Relaxed structures: AlSb/In0.5Ga0.5P0.5Sb0.5 on In0.5Ga0.5P0.5Sb0.5(001)

Each layer is strained to the substrate's lattice, and an alloy is one quasirandom cell.

Bulk In0.5Ga0.5P0.5Sb0.5, strained in its (001) plane (8 Ga, 8 In, 8 P and 8 Sb atoms), relaxed in r2SCAN+rVV10:
32
Lattice="8.4697 0 0 0 8.4697 0 0 0 11.9417" pbc="T T T"
Ga 4.144 4.231 0.587
Ga 4.244 0.002 0.702
Ga 0.133 4.365 0.684
In 8.431 8.387 0.822
P 2.172 4.295 1.934
P 2.263 8.427 2.033
P 6.181 0.032 2.136
Sb 6.338 4.168 2.086
In 2.171 2.153 3.353
Ga 6.278 1.949 3.51
In 2.282 6.329 3.516
In 6.176 6.468 3.697
Sb 8.412 2.023 5.001
Sb 4.278 2.188 5.163
P 4.169 6.318 5.247
Sb 0.052 6.416 5.174
Ga 4.255 4.397 6.609
In 8.406 4.161 6.741
In 4.136 8.362 6.777
In 0.161 0.059 6.957
Sb 2.245 4.154 8.26
P 2.211 0.055 8.437
Sb 6.189 4.291 8.39
Sb 6.323 8.428 8.505
Ga 2.33 1.997 9.778
Ga 6.126 2.149 9.911
In 2.151 6.43 9.902
Ga 6.326 6.323 10.07
Sb 0.033 2.198 11.142
P 4.185 2.083 11.295
P 8.409 6.3 11.286
P 4.304 6.38 11.367

A superlattice of the two layers (24 Al, 12 Ga, 12 In, 12 P and 36 Sb atoms), relaxed in r2SCAN:
96
Lattice="8.4697 0 0 0 8.4697 0 0 0 36.916" pbc="T T T"
Al 8.443 4.202 0.818
Al 4.238 4.381 0.751
Al 4.204 8.34 0.765
Al 0.018 0.014 0.877
Sb 2.127 4.232 2.356
Sb 6.321 4.257 2.386
Sb 6.316 8.448 2.377
Sb 2.144 8.463 2.42
Al 6.315 2.115 3.94
Al 2.145 2.131 3.963
Al 2.106 6.331 3.971
Al 6.353 6.355 3.985
Sb 8.46 2.12 5.505
Sb 4.237 2.121 5.567
Sb 0 6.348 5.56
Sb 4.226 6.345 5.553
Al 0 0.013 7.113
Al 4.235 4.237 7.142
Al 8.467 4.221 7.121
Al 4.231 8.464 7.133
Sb 2.109 0.003 8.708
Sb 6.357 0.001 8.704
Sb 2.111 4.231 8.713
Sb 6.357 4.232 8.71
Al 2.115 2.114 10.295
Al 6.357 2.117 10.289
Al 2.113 6.355 10.291
Al 6.359 6.351 10.285
Sb -0.001 2.121 11.88
Sb 4.24 2.113 11.866
Sb 8.467 6.348 11.877
Sb 4.241 6.357 11.865
Al 4.234 4.233 13.439
Al 4.256 0.002 13.454
Al 0.007 4.236 13.469
Al 8.46 8.468 13.452
Sb 2.137 4.238 15.042
Sb 6.341 4.23 15.03
Sb 2.121 8.466 15.004
Sb 6.362 0.007 15.064
Al 2.13 2.095 16.596
Al 6.354 2.136 16.645
Al 6.343 6.336 16.622
Al 2.147 6.374 16.61
Sb 4.219 2.09 18.204
Sb 0.032 2.174 18.184
Sb 0.016 6.308 18.153
Sb 4.241 6.388 18.221
Ga 4.136 4.232 19.712
Ga 4.242 0.014 19.835
Ga 0.141 4.258 19.763
In 8.455 8.458 19.908
P 2.162 4.264 21.056
P 6.203 0.04 21.244
Sb 6.348 4.179 21.193
P 2.263 8.441 21.171
In 2.179 2.15 22.513
Ga 6.28 1.96 22.623
In 2.254 6.319 22.63
In 6.205 6.475 22.814
Sb 8.405 2.025 24.135
Sb 4.297 2.187 24.298
P 4.173 6.316 24.342
Sb 0.055 6.417 24.321
Ga 4.259 4.405 25.728
In 8.405 4.158 25.88
In 4.142 8.352 25.896
In 0.157 0.066 26.094
Sb 2.251 4.159 27.387
Sb 6.185 4.294 27.523
P 2.215 0.055 27.56
Sb 6.319 8.425 27.641
Ga 2.33 1.996 28.902
Ga 6.122 2.151 29.046
In 2.152 6.433 29.032
Ga 6.32 6.321 29.209
Sb 0.036 2.202 30.276
P 4.178 2.083 30.428
P 8.41 6.295 30.415
P 4.299 6.384 30.511
Ga 4.125 4.227 31.663
Ga 4.246 0.011 31.791
Ga 0.139 4.368 31.768
In 8.427 8.384 31.885
P 2.17 4.295 33.039
Sb 6.325 4.163 33.138
P 2.249 8.427 33.109
P 6.196 0.046 33.225
In 2.143 2.137 34.447
Ga 6.295 1.974 34.598
In 2.281 6.349 34.613
In 6.167 6.45 34.743
Sb 4.268 2.118 36.231
Sb 8.406 2.078 36.151
Sb 0.025 6.368 36.25
P 4.187 6.367 36.346
